Relaxed structures from a DFT study of F on O's site next to Si on Hf's site in HfO2 (P21/c)

They can include metastable forms and reference structures, such as a clean host or a free molecule. Learned potentials proposed many of the starting structures, and made any amorphous part.

A periodic cell (FHf47O95Si, charge +1), relaxed in HSE06:
144
Lattice="-4.2463 10.3485 -5.2284 4.2463 10.3485 5.2284 11.134 -5.1742 -5.2284" pbc="T T T"
Hf 7.758 7.583 -9.01
O 6.139 6.672 -8.195
O 6.715 9.13 -7.74
O 6.646 4.265 -7.382
O 8.52 1.701 -7.052
O 3.438 6.832 -7.067
F 8.52 6.897 -7.047
Hf 5.178 7.897 -6.806
Hf -0.015 7.976 -6.751
Hf 5.114 2.826 -6.733
Hf 7.327 0.219 -6.3
Hf 2.22 5.39 -6.314
Hf 2.238 10.518 -6.29
Hf 7.35 10.559 -6.327
O 9.037 -0.882 -6.016
O 3.907 4.239 -5.95
O 8.829 4.285 -5.988
O -1.216 9.442 -5.989
O 3.939 9.421 -6.009
O 9.052 9.44 -6.004
Si 7.248 4.981 -5.864
O 5.949 6.246 -5.561
O 10.925 -3.843 -5.423
O 10.859 6.508 -5.354
O 10.905 11.673 -5.351
O 5.769 1.35 -5.322
O 10.89 1.345 -5.347
O 0.657 6.499 -5.337
O 5.797 11.649 -5.34
O 0.654 11.667 -5.326
O 6.235 8.91 -5.134
O 1.111 9.016 -5.1
O 6.327 3.832 -5.001
O 8.004 5.914 -4.537
O 8.095 0.894 -4.435
O 2.989 6.092 -4.447
O 2.979 11.217 -4.422
O 8.1 11.218 -4.426
O -2.158 11.261 -4.43
Hf 4.686 10.102 -4.157
Hf 9.792 -0.211 -4.131
Hf 4.631 4.946 -4.11
Hf 9.795 4.954 -4.12
Hf -0.463 10.148 -4.136
Hf 9.804 10.141 -4.14
Hf 9.818 15.394 -4.079
Hf 6.932 7.503 -3.75
Hf 12.017 2.375 -3.701
Hf 12.02 7.546 -3.706
Hf 1.763 7.557 -3.689
Hf 1.791 12.711 -3.707
Hf 6.931 12.721 -3.69
Hf 12.067 12.697 -3.713
Hf 6.92 2.319 -3.622
O 8.575 -1.65 -3.378
O 3.472 3.473 -3.372
O 8.614 3.468 -3.362
O 8.629 8.591 -3.445
O -1.662 8.672 -3.372
O 3.467 8.66 -3.386
O -1.646 13.833 -3.36
O 3.491 13.822 -3.402
O 8.69 13.826 -3.377
O 5.34 6.446 -2.806
O 5.335 1.232 -2.702
O 10.455 1.273 -2.729
O 10.44 6.43 -2.745
O 0.179 6.456 -2.721
O 0.192 11.623 -2.72
O 5.352 11.605 -2.74
O 10.472 11.671 -2.731
O 5.335 16.779 -2.722
O 5.797 -1.275 -2.488
O 0.67 3.931 -2.51
O 5.782 3.907 -2.461
O 10.94 3.92 -2.492
O 0.655 9.101 -2.484
O 5.819 9.077 -2.515
O 10.908 9.118 -2.502
O 0.688 14.267 -2.486
O 5.824 14.264 -2.496
O 7.671 6.83 -1.876
O 2.523 1.678 -1.833
O 7.672 1.675 -1.787
O 12.775 1.695 -1.823
O 2.535 6.857 -1.837
O 12.76 6.889 -1.835
O 2.52 12.051 -1.819
O 7.669 12.052 -1.825
O 2.529 17.223 -1.835
Hf -0.906 2.812 -1.552
Hf 4.225 2.789 -1.498
Hf 9.381 2.796 -1.503
Hf -0.948 8.001 -1.518
Hf 4.236 7.984 -1.538
Hf 9.354 7.967 -1.529
Hf -0.835 13.191 -1.521
Hf 4.241 13.15 -1.531
Hf 1.337 0.212 -1.091
Hf 1.323 5.406 -1.091
Hf 6.471 5.377 -1.087
Hf 11.602 5.389 -1.079
Hf 1.33 10.572 -1.094
Hf 6.46 10.563 -1.103
Hf 1.347 15.75 -1.104
O 3.017 4.266 -0.768
O 8.172 4.274 -0.771
O 13.313 4.309 -0.767
O 3.017 9.443 -0.781
O 8.164 9.448 -0.802
O 3.053 14.645 -0.791
O 4.898 6.497 -0.147
O 10.015 6.505 -0.12
O 4.886 11.672 -0.133
O 5.355 3.84 0.135
O 10.505 3.835 0.125
O 0.221 3.852 0.094
O 0.135 9.034 0.1
O 5.351 9.021 0.117
O 10.483 9.026 0.118
O 0.248 14.198 0.108
O 5.366 14.19 0.118
O 0.223 19.381 0.223
O 2.076 6.071 0.786
O 7.218 6.071 0.78
O 12.327 6.068 0.785
O 2.056 11.227 0.787
O 7.213 11.239 0.774
O 2.096 16.434 0.777
Hf 3.78 4.959 1.086
Hf 8.928 4.962 1.092
Hf 3.78 10.129 1.088
Hf 8.91 10.132 1.09
Hf 3.806 15.307 1.085
Hf 6.016 7.544 1.52
Hf 11.149 7.558 1.536
Hf 6.016 12.708 1.518
O 2.583 8.657 1.839
O 7.715 8.662 1.835
O 2.588 13.833 1.809
O 4.452 6.431 2.486
O 4.447 11.61 2.463
O 4.904 9.085 2.76
Hf 3.333 7.993 3.73

A periodic cell (FHf47O95Si, net moment 1 μB), relaxed in HSE06:
144
Lattice="-4.2463 10.3485 -5.2284 4.2463 10.3485 5.2284 11.134 -5.1742 -5.2284" pbc="T T T"
Hf 7.735 7.552 -8.97
O 6.144 6.571 -8.103
O 6.631 3.839 -7.8
O 6.715 9.1 -7.731
O 8.521 1.698 -7.047
O 3.404 6.864 -7.04
F 8.584 6.943 -7.045
Hf 5.117 2.825 -6.803
Hf 5.171 7.897 -6.751
Hf -0.006 7.98 -6.754
Hf 7.326 0.214 -6.31
Hf 2.221 5.381 -6.311
Hf 2.233 10.533 -6.304
Hf 7.345 10.556 -6.32
O 9.049 -0.881 -6.023
O 3.955 4.286 -5.984
O 3.942 9.44 -6.015
O -1.194 9.47 -6.014
O 9.073 9.463 -6.034
O 8.959 4.237 -5.948
Si 7.483 5.013 -5.816
O 10.919 -3.844 -5.393
O 10.9 1.329 -5.344
O 5.776 1.387 -5.327
O 0.646 6.506 -5.344
O 10.867 6.507 -5.345
O 0.654 11.674 -5.34
O 5.775 11.675 -5.343
O 10.89 11.69 -5.331
O 5.637 6.57 -5.206
O 6.387 3.902 -5.113
O 1.118 9.017 -5.103
O 6.286 9.031 -5.123
O 8.021 5.941 -4.482
O 8.093 0.89 -4.435
O 2.918 6.024 -4.393
O -2.172 11.24 -4.418
O 2.97 11.219 -4.428
O 8.094 11.224 -4.433
Hf 4.68 10.112 -4.159
Hf 9.787 -0.224 -4.127
Hf 9.86 4.945 -4.086
Hf 4.658 5.007 -4.129
Hf -0.469 10.141 -4.138
Hf 9.791 10.121 -4.138
Hf 9.836 15.328 -4.099
Hf 6.917 2.348 -3.661
Hf 12.033 2.36 -3.695
Hf 6.852 7.538 -3.711
Hf 1.766 7.555 -3.692
Hf 12.029 7.552 -3.694
Hf 1.786 12.712 -3.714
Hf 6.896 12.715 -3.702
Hf 11.994 12.751 -3.688
O 8.584 -1.667 -3.389
O 3.491 3.462 -3.401
O 8.627 3.475 -3.379
O -1.647 8.649 -3.389
O 3.483 8.635 -3.397
O 8.623 8.586 -3.449
O -1.634 13.815 -3.386
O 3.49 13.814 -3.413
O 8.554 13.859 -3.404
O 5.339 1.244 -2.72
O 10.456 1.259 -2.727
O 0.186 6.444 -2.722
O 5.308 6.423 -2.662
O 10.457 6.419 -2.725
O 0.196 11.619 -2.725
O 5.323 11.593 -2.731
O 10.445 11.563 -2.719
O 5.33 16.778 -2.723
O 5.799 -1.262 -2.492
O 0.675 3.929 -2.502
O 5.809 3.914 -2.511
O 10.949 3.915 -2.489
O 0.664 9.099 -2.487
O 5.811 9.071 -2.514
O 10.925 9.071 -2.497
O 0.702 14.281 -2.495
O 5.801 14.264 -2.492
O 7.657 6.843 -1.857
O 2.526 1.702 -1.824
O 7.66 1.691 -1.81
O 12.776 1.71 -1.82
O 2.504 6.891 -1.8
O 12.775 6.883 -1.826
O 7.652 12.046 -1.838
O 2.508 12.063 -1.817
O 2.525 17.243 -1.825
Hf -0.895 2.806 -1.54
Hf 4.233 2.798 -1.531
Hf 9.369 2.802 -1.509
Hf -0.908 7.951 -1.538
Hf 4.227 7.973 -1.515
Hf 9.346 7.965 -1.534
Hf -0.81 13.207 -1.528
Hf 4.232 13.152 -1.528
Hf 1.336 0.211 -1.098
Hf 1.333 5.389 -1.086
Hf 6.455 5.384 -1.075
Hf 11.609 5.392 -1.056
Hf 1.331 10.569 -1.09
Hf 6.459 10.568 -1.1
Hf 1.349 15.772 -1.072
O 3.044 4.29 -0.789
O 8.166 4.283 -0.783
O 13.309 4.297 -0.778
O 3.034 9.474 -0.795
O 8.171 9.463 -0.811
O 3.052 14.652 -0.8
O 4.883 6.507 -0.09
O 10.012 6.513 -0.115
O 4.886 11.677 -0.126
O 0.229 3.836 0.11
O 5.362 3.841 0.117
O 10.484 3.846 0.115
O 0.197 9.023 0.114
O 5.359 9.02 0.104
O 10.482 9.035 0.118
O 0.257 14.198 0.11
O 5.362 14.187 0.113
O 0.257 19.38 0.091
O 2.075 6.046 0.802
O 7.212 6.068 0.79
O 12.33 6.063 0.797
O 2.06 11.223 0.795
O 7.206 11.233 0.777
O 2.086 16.414 0.794
Hf 3.787 4.956 1.093
Hf 8.922 4.966 1.09
Hf 3.791 10.14 1.082
Hf 8.916 10.138 1.083
Hf 3.79 15.317 1.08
Hf 6.014 7.552 1.527
Hf 11.159 7.554 1.54
Hf 6.028 12.725 1.522
O 2.601 8.646 1.816
O 7.729 8.656 1.819
O 2.605 13.817 1.809
O 4.449 6.434 2.51
O 4.452 11.612 2.478
O 4.922 9.098 2.715
Hf 3.351 7.988 3.707

A periodic cell (FHf47O95Si, charge -1), relaxed in HSE06:
144
Lattice="-4.2463 10.3485 -5.2284 4.2463 10.3485 5.2284 11.134 -5.1742 -5.2284" pbc="T T T"
Hf 7.75 7.526 -8.915
O 6.063 6.581 -8.161
F 6.629 3.771 -7.862
O 6.692 9.106 -7.72
O 3.382 6.883 -7.051
O 8.506 1.764 -7.038
O 8.563 6.891 -7.019
Hf -0.018 7.979 -6.755
Hf 5.071 2.806 -6.695
Hf 5.154 7.904 -6.741
Hf 7.338 0.218 -6.327
Hf 2.201 5.402 -6.314
Hf 2.236 10.548 -6.312
Hf 7.336 10.565 -6.314
Si 7.823 5.528 -6.205
O 9.233 4.461 -6.06
O 9.06 -0.871 -6.034
O 3.878 4.3 -6.023
O 3.943 9.449 -6.016
O -1.199 9.463 -6.014
O 9.075 9.495 -6.024
O 10.915 -3.855 -5.407
O 5.745 1.239 -5.377
O 10.917 11.683 -5.353
O 10.895 1.341 -5.346
O 0.612 6.508 -5.346
O 10.938 6.536 -5.329
O 0.654 11.672 -5.344
O 5.773 11.697 -5.345
O 5.553 6.665 -5.148
O 1.12 9.015 -5.11
O 6.304 9.072 -5.111
O 6.044 3.667 -5.019
O 8.087 0.897 -4.455
O 8.154 6.121 -4.536
O 2.893 6.021 -4.411
O -2.167 11.232 -4.434
O 2.97 11.219 -4.431
O 8.106 11.268 -4.431
Hf 4.696 4.978 -4.163
Hf 4.684 10.114 -4.155
Hf 9.76 15.376 -4.172
Hf 9.782 -0.224 -4.129
Hf 9.841 4.963 -4.115
Hf -0.457 10.141 -4.139
Hf 9.79 10.135 -4.134
Hf 6.878 2.361 -3.702
Hf 12.035 2.366 -3.694
Hf 1.775 7.543 -3.698
Hf 6.859 7.533 -3.717
Hf 12.041 7.561 -3.703
Hf 1.78 12.709 -3.709
Hf 6.912 12.741 -3.699
Hf 12.062 12.676 -3.75
O 8.558 -1.649 -3.398
O 3.465 3.486 -3.376
O 8.605 3.491 -3.434
O -1.636 8.631 -3.421
O 3.481 8.637 -3.397
O 8.601 8.662 -3.407
O -1.646 13.823 -3.384
O 3.487 13.811 -3.416
O 8.597 13.878 -3.366
O 5.327 1.249 -2.734
O 10.453 1.264 -2.731
O 0.19 6.436 -2.724
O 10.47 6.438 -2.731
O 0.209 11.61 -2.728
O 5.347 11.599 -2.739
O 10.474 11.604 -2.741
O 5.313 16.786 -2.734
O 5.322 6.41 -2.647
O 5.792 -1.255 -2.498
O 0.681 3.923 -2.496
O 5.811 3.913 -2.46
O 10.929 3.919 -2.493
O 0.677 9.097 -2.493
O 5.798 9.076 -2.503
O 10.931 9.085 -2.501
O 0.694 14.266 -2.499
O 5.793 14.271 -2.502
O 7.669 6.83 -1.868
O 2.53 1.694 -1.823
O 7.654 1.7 -1.809
O 12.774 1.725 -1.809
O 2.504 6.886 -1.8
O 12.778 6.889 -1.825
O 2.525 12.05 -1.823
O 7.644 12.059 -1.799
O 2.511 17.233 -1.81
Hf -0.887 2.806 -1.533
Hf 4.234 2.811 -1.529
Hf 9.353 2.801 -1.53
Hf -0.887 7.989 -1.529
Hf 4.228 7.962 -1.519
Hf 9.342 7.975 -1.542
Hf 4.237 13.144 -1.535
Hf -0.871 13.172 -1.519
Hf 1.34 0.214 -1.095
Hf 1.326 5.388 -1.077
Hf 6.449 5.385 -1.076
Hf 11.568 5.405 -1.099
Hf 1.336 10.565 -1.081
Hf 6.449 10.553 -1.092
Hf 1.338 15.727 -1.097
O 3.035 4.287 -0.775
O 8.173 4.285 -0.79
O 13.292 4.317 -0.807
O 8.142 9.434 -0.788
O 3.05 9.473 -0.793
O 3.054 14.638 -0.803
O 4.878 6.506 -0.084
O 9.988 6.501 -0.128
O 4.892 11.669 -0.131
O 0.225 3.834 0.123
O 5.355 3.84 0.131
O 10.497 3.853 0.114
O 0.28 9.017 0.147
O 5.365 9.014 0.114
O 10.482 9.003 0.105
O 0.25 14.214 0.121
O 5.356 14.178 0.111
O 0.231 19.373 0.125
O 2.071 6.048 0.806
O 7.206 6.061 0.799
O 12.298 6.077 0.76
O 2.094 11.233 0.801
O 7.209 11.228 0.785
O 2.092 16.375 0.795
Hf 3.782 4.949 1.1
Hf 8.92 4.963 1.083
Hf 3.797 10.136 1.085
Hf 8.919 10.125 1.08
Hf 3.82 15.3 1.084
Hf 6.01 7.543 1.534
Hf 11.14 7.568 1.534
Hf 6.04 12.723 1.527
O 2.618 8.639 1.822
O 7.719 8.642 1.826
O 2.62 13.819 1.81
O 4.442 6.426 2.51
O 4.461 11.61 2.477
O 4.926 9.091 2.732
Hf 3.352 7.986 3.71

A periodic cell (FHf47O95Si, charge +1), relaxed in DD-r2SCAN (22% exact exchange):
144
Lattice="-4.2408 10.328 -5.2028 4.2408 10.328 5.2028 11.0645 -5.164 -5.2028" pbc="T T T"
Hf 7.692 7.569 -8.965
O 6.082 6.655 -8.148
O 6.666 9.113 -7.707
O 6.605 4.254 -7.362
O 8.44 1.724 -6.998
O 3.388 6.839 -7.016
F 8.442 6.897 -6.996
Hf 5.133 7.881 -6.771
Hf 5.071 2.818 -6.701
Hf -0.034 7.959 -6.718
Hf 7.271 0.217 -6.27
Hf 2.187 5.378 -6.283
Hf 2.206 10.498 -6.261
Hf 7.292 10.536 -6.295
O 8.989 -0.858 -6.006
O 8.78 4.301 -5.977
O -1.214 9.445 -5.978
O 3.915 9.425 -5.997
O 8.999 9.437 -5.989
O 3.881 4.249 -5.939
Si 7.203 4.974 -5.846
O 5.907 6.233 -5.538
O 10.849 -3.833 -5.392
O 10.814 1.347 -5.316
O 5.717 1.35 -5.291
O 0.63 6.491 -5.306
O 10.783 6.499 -5.323
O 0.629 11.649 -5.297
O 5.746 11.631 -5.309
O 10.826 11.654 -5.318
O 6.196 8.893 -5.115
O 1.096 8.998 -5.08
O 6.289 3.823 -4.992
O 7.943 5.892 -4.5
O 8.028 0.875 -4.398
O 2.949 6.064 -4.41
O -2.173 11.224 -4.394
O 2.937 11.179 -4.383
O 8.031 11.177 -4.387
Hf 9.734 -0.205 -4.112
Hf 4.601 4.94 -4.095
Hf 9.737 4.951 -4.1
Hf -0.472 10.133 -4.116
Hf 4.652 10.089 -4.136
Hf 9.745 10.125 -4.118
Hf 9.762 15.367 -4.06
Hf 11.945 2.375 -3.684
Hf 1.741 7.547 -3.671
Hf 6.889 7.493 -3.734
Hf 11.948 7.537 -3.688
Hf 1.769 12.691 -3.69
Hf 6.886 12.702 -3.673
Hf 11.99 12.682 -3.69
Hf 6.872 2.321 -3.607
O 8.534 -1.661 -3.378
O 3.461 3.45 -3.376
O 8.574 3.446 -3.365
O -1.651 8.639 -3.373
O 3.453 8.627 -3.387
O 8.592 8.558 -3.444
O -1.637 13.789 -3.357
O 3.476 13.779 -3.402
O 8.651 13.782 -3.378
O 5.301 6.434 -2.791
O 5.293 1.23 -2.685
O 10.389 1.269 -2.712
O 0.162 6.443 -2.702
O 10.376 6.415 -2.724
O 0.176 11.599 -2.702
O 5.311 11.583 -2.722
O 10.405 11.643 -2.711
O 5.294 16.746 -2.703
O 5.767 -1.268 -2.481
O 0.665 3.927 -2.503
O 5.754 3.904 -2.459
O 10.885 3.915 -2.485
O 0.651 9.087 -2.477
O 5.791 9.062 -2.51
O 10.855 9.101 -2.494
O 0.681 14.242 -2.479
O 5.794 14.24 -2.489
O 7.615 6.836 -1.851
O 2.491 1.697 -1.808
O 7.614 1.694 -1.763
O 12.694 1.71 -1.798
O 2.504 6.864 -1.811
O 12.679 6.895 -1.809
O 2.488 12.049 -1.793
O 7.613 12.048 -1.8
O 2.495 17.21 -1.809
Hf -0.904 2.805 -1.544
Hf 4.202 2.782 -1.493
Hf 9.331 2.79 -1.496
Hf 9.306 7.95 -1.521
Hf -0.946 7.985 -1.511
Hf 4.214 7.966 -1.532
Hf 4.216 13.123 -1.523
Hf -0.837 13.162 -1.513
Hf 1.324 0.21 -1.087
Hf 1.311 5.394 -1.087
Hf 6.434 5.365 -1.083
Hf 11.541 5.376 -1.074
Hf 1.319 10.55 -1.088
Hf 6.424 10.54 -1.099
Hf 1.334 15.718 -1.097
O 3.012 4.276 -0.781
O 8.142 4.286 -0.785
O 13.258 4.319 -0.781
O 3.014 9.445 -0.795
O 8.135 9.45 -0.815
O 3.047 14.638 -0.804
O 4.866 6.487 -0.142
O 9.96 6.496 -0.114
O 4.855 11.653 -0.127
O 0.225 3.844 0.089
O 5.335 3.833 0.128
O 10.46 3.828 0.119
O 0.142 9.018 0.094
O 5.332 9.003 0.109
O 10.438 9.008 0.113
O 0.252 14.169 0.102
O 5.345 14.163 0.112
O 0.23 19.343 0.211
O 2.053 6.04 0.799
O 7.171 6.043 0.793
O 12.257 6.038 0.798
O 2.034 11.187 0.8
O 7.166 11.2 0.786
O 2.07 16.387 0.793
Hf 3.765 4.954 1.081
Hf 8.888 4.957 1.086
Hf 3.766 10.114 1.082
Hf 8.871 10.117 1.085
Hf 3.789 15.283 1.081
Hf 5.988 7.535 1.512
Hf 11.097 7.547 1.528
Hf 5.989 12.689 1.509
O 2.588 8.622 1.812
O 7.696 8.627 1.808
O 2.594 13.788 1.783
O 4.429 6.419 2.479
O 4.426 11.587 2.456
O 4.894 9.071 2.738
Hf 3.329 7.975 3.71

A periodic cell (FHf47O95Si, net moment 1 μB), relaxed in DD-r2SCAN (22% exact exchange):
144
Lattice="-4.2408 10.328 -5.2028 4.2408 10.328 5.2028 11.0645 -5.164 -5.2028" pbc="T T T"
Hf 7.671 7.537 -8.924
O 6.085 6.556 -8.054
O 6.584 3.835 -7.759
O 6.665 9.084 -7.698
O 8.446 1.713 -6.996
O 3.352 6.871 -6.988
F 8.506 6.953 -6.994
Hf 5.075 2.817 -6.766
Hf 5.125 7.882 -6.716
Hf -0.024 7.961 -6.721
Hf 7.271 0.211 -6.28
Hf 2.19 5.368 -6.28
Hf 2.202 10.51 -6.274
Hf 7.288 10.532 -6.289
O 9.001 -0.86 -6.011
O 3.928 4.296 -5.971
O 3.918 9.442 -6.001
O -1.193 9.47 -6.002
O 9.023 9.462 -6.02
O 8.909 4.245 -5.937
Si 7.433 4.997 -5.796
O 10.843 -3.836 -5.36
O 10.825 1.328 -5.313
O 5.725 1.385 -5.296
O 0.621 6.495 -5.313
O 10.791 6.496 -5.315
O 0.628 11.652 -5.309
O 5.725 11.654 -5.312
O 10.814 11.667 -5.301
O 5.58 6.565 -5.176
O 6.346 3.891 -5.096
O 1.103 8.997 -5.083
O 6.247 9.011 -5.102
O 7.956 5.915 -4.455
O 8.028 0.871 -4.398
O 2.875 5.992 -4.352
O -2.186 11.199 -4.379
O 2.928 11.177 -4.388
O 8.028 11.183 -4.394
Hf 9.73 -0.22 -4.107
Hf 9.8 4.94 -4.067
Hf 4.623 4.999 -4.108
Hf -0.476 10.124 -4.118
Hf 4.647 10.095 -4.136
Hf 9.732 10.104 -4.117
Hf 9.778 15.301 -4.076
Hf 11.961 2.358 -3.678
Hf 1.746 7.542 -3.674
Hf 6.809 7.525 -3.696
Hf 11.958 7.54 -3.676
Hf 1.765 12.69 -3.696
Hf 6.85 12.693 -3.684
Hf 11.926 12.727 -3.671
Hf 6.87 2.346 -3.644
O 8.543 -1.679 -3.39
O 3.479 3.433 -3.403
O 8.586 3.453 -3.379
O -1.634 8.612 -3.39
O 3.469 8.598 -3.397
O 8.584 8.55 -3.449
O -1.623 13.768 -3.386
O 3.477 13.766 -3.413
O 8.519 13.81 -3.405
O 5.298 1.239 -2.702
O 10.39 1.255 -2.71
O 0.172 6.427 -2.704
O 10.392 6.404 -2.706
O 10.38 11.54 -2.701
O 0.18 11.593 -2.707
O 5.282 11.568 -2.712
O 5.288 16.743 -2.705
O 5.27 6.407 -2.645
O 5.769 -1.257 -2.485
O 0.672 3.921 -2.495
O 5.78 3.908 -2.503
O 10.894 3.91 -2.482
O 0.659 9.082 -2.48
O 5.781 9.055 -2.505
O 10.871 9.055 -2.49
O 5.771 14.238 -2.485
O 0.697 14.253 -2.488
O 2.493 1.719 -1.797
O 7.603 1.707 -1.784
O 12.694 1.726 -1.794
O 7.603 6.846 -1.834
O 2.472 6.898 -1.773
O 12.693 6.888 -1.799
O 7.594 12.042 -1.811
O 2.475 12.059 -1.789
O 2.492 17.229 -1.798
Hf -0.893 2.797 -1.532
Hf 4.21 2.788 -1.523
Hf 9.32 2.794 -1.501
Hf -0.906 7.932 -1.529
Hf 9.299 7.946 -1.526
Hf 4.203 7.954 -1.507
Hf 4.209 13.122 -1.52
Hf -0.81 13.177 -1.52
Hf 1.324 0.207 -1.092
Hf 1.322 5.374 -1.081
Hf 6.418 5.37 -1.07
Hf 11.549 5.378 -1.051
Hf 1.32 10.545 -1.085
Hf 6.423 10.543 -1.095
Hf 1.338 15.736 -1.068
O 3.042 4.302 -0.803
O 8.137 4.293 -0.796
O 13.256 4.308 -0.792
O 3.032 9.476 -0.809
O 8.142 9.462 -0.824
O 3.048 14.642 -0.814
O 4.852 6.496 -0.085
O 9.957 6.501 -0.109
O 4.855 11.655 -0.119
O 0.234 3.826 0.105
O 5.342 3.831 0.112
O 10.44 3.836 0.11
O 0.202 9.004 0.109
O 5.339 9 0.1
O 10.437 9.014 0.112
O 0.262 14.167 0.105
O 5.341 14.156 0.107
O 0.262 19.338 0.088
O 2.052 6.013 0.816
O 7.165 6.036 0.804
O 12.26 6.032 0.811
O 2.037 11.18 0.81
O 7.159 11.189 0.792
O 2.064 16.36 0.808
Hf 3.773 4.949 1.088
Hf 8.883 4.959 1.085
Hf 3.777 10.122 1.077
Hf 8.877 10.121 1.079
Hf 3.776 15.289 1.076
Hf 5.988 7.54 1.52
Hf 11.106 7.541 1.531
Hf 6.001 12.702 1.513
O 2.608 8.608 1.789
O 7.71 8.619 1.793
O 2.612 13.768 1.783
O 4.428 6.418 2.503
O 4.431 11.586 2.471
O 4.911 9.082 2.698
Hf 3.347 7.968 3.69

A periodic cell (FHf47O95Si, charge -1), relaxed in DD-r2SCAN (22% exact exchange):
144
Lattice="-4.2408 10.328 -5.2028 4.2408 10.328 5.2028 11.0645 -5.164 -5.2028" pbc="T T T"
Hf 7.686 7.516 -8.871
O 6.003 6.571 -8.115
F 6.568 3.763 -7.834
O 6.644 9.093 -7.689
O 8.428 1.789 -6.984
O 3.331 6.893 -7.001
O 8.489 6.899 -6.965
Hf 5.032 2.798 -6.665
Hf 5.109 7.891 -6.708
Hf -0.035 7.963 -6.72
Hf 7.283 0.218 -6.296
Hf 2.172 5.39 -6.284
Hf 2.205 10.527 -6.282
Hf 7.282 10.544 -6.284
Si 7.784 5.515 -6.182
O 9.016 -0.845 -6.025
O 3.857 4.313 -6.013
O 9.197 4.478 -6.048
O -1.195 9.467 -6.001
O 3.919 9.452 -6.002
O 9.027 9.498 -6.012
O 10.843 -3.844 -5.374
O 5.696 1.239 -5.346
O 10.821 1.342 -5.314
O 0.589 6.5 -5.314
O 10.866 6.53 -5.297
O 0.63 11.653 -5.314
O 5.723 11.677 -5.314
O 10.843 11.665 -5.321
O 5.508 6.656 -5.126
O 1.107 8.997 -5.09
O 6.263 9.053 -5.091
O 6.005 3.658 -5.001
O 8.091 6.091 -4.51
O 8.024 0.881 -4.419
O 2.857 5.994 -4.374
O -2.179 11.195 -4.396
O 2.93 11.181 -4.392
O 8.041 11.229 -4.393
Hf 9.727 -0.216 -4.11
Hf 4.665 4.973 -4.147
Hf 9.788 4.959 -4.094
Hf -0.463 10.127 -4.118
Hf 4.652 10.1 -4.133
Hf 9.733 10.122 -4.115
Hf 9.704 15.349 -4.146
Hf 6.834 2.362 -3.686
Hf 11.967 2.366 -3.676
Hf 1.757 7.533 -3.681
Hf 6.816 7.522 -3.703
Hf 11.972 7.552 -3.685
Hf 1.76 12.69 -3.691
Hf 6.865 12.72 -3.682
Hf 11.992 12.657 -3.73
O 8.517 -1.657 -3.4
O 3.452 3.465 -3.377
O 8.567 3.472 -3.434
O -1.624 8.599 -3.419
O 3.467 8.605 -3.395
O 8.563 8.628 -3.408
O -1.633 13.779 -3.383
O 3.475 13.767 -3.416
O 8.552 13.835 -3.368
O 5.287 1.249 -2.716
O 10.389 1.263 -2.713
O 0.176 6.425 -2.705
O 10.407 6.426 -2.712
O 0.195 11.588 -2.709
O 5.304 11.577 -2.719
O 10.408 11.582 -2.722
O 5.273 16.753 -2.715
O 5.284 6.398 -2.634
O 5.762 -1.247 -2.492
O 0.678 3.921 -2.489
O 5.783 3.91 -2.454
O 10.877 3.916 -2.485
O 0.675 9.082 -2.487
O 5.77 9.062 -2.496
O 10.878 9.073 -2.495
O 0.691 14.243 -2.492
O 5.764 14.247 -2.494
O 2.499 1.713 -1.798
O 7.6 1.718 -1.784
O 12.695 1.743 -1.783
O 7.617 6.834 -1.847
O 2.474 6.893 -1.775
O 12.698 6.899 -1.797
O 2.494 12.049 -1.795
O 7.587 12.054 -1.774
O 2.479 17.223 -1.782
Hf -0.884 2.8 -1.526
Hf 4.211 2.805 -1.522
Hf 9.305 2.796 -1.521
Hf 4.205 7.946 -1.512
Hf -0.884 7.972 -1.521
Hf 9.295 7.959 -1.535
Hf -0.866 13.146 -1.511
Hf 4.214 13.118 -1.526
Hf 1.33 0.214 -1.09
Hf 1.316 5.376 -1.072
Hf 6.414 5.373 -1.072
Hf 11.51 5.394 -1.092
Hf 1.326 10.543 -1.076
Hf 6.413 10.53 -1.087
Hf 1.328 15.696 -1.091
O 3.032 4.3 -0.787
O 8.143 4.297 -0.801
O 13.241 4.33 -0.818
O 8.112 9.434 -0.8
O 3.048 9.476 -0.806
O 3.052 14.633 -0.817
O 4.849 6.497 -0.08
O 9.934 6.493 -0.122
O 4.862 11.651 -0.124
O 0.232 3.826 0.117
O 5.336 3.833 0.125
O 10.452 3.846 0.108
O 0.287 8.999 0.142
O 5.346 8.996 0.109
O 10.439 8.987 0.097
O 0.257 14.187 0.115
O 5.337 14.151 0.106
O 0.239 19.335 0.121
O 2.051 6.018 0.819
O 7.16 6.033 0.812
O 12.228 6.048 0.774
O 2.071 11.192 0.816
O 7.163 11.189 0.799
O 2.071 16.325 0.812
Hf 3.77 4.944 1.095
Hf 8.881 4.959 1.079
Hf 3.784 10.122 1.081
Hf 8.88 10.11 1.076
Hf 3.807 15.276 1.079
Hf 5.984 7.534 1.526
Hf 11.088 7.558 1.525
Hf 6.014 12.704 1.519
O 2.627 8.604 1.796
O 7.701 8.608 1.801
O 2.629 13.772 1.782
O 4.422 6.414 2.503
O 4.441 11.588 2.47
O 4.917 9.079 2.714
Hf 3.349 7.97 3.693
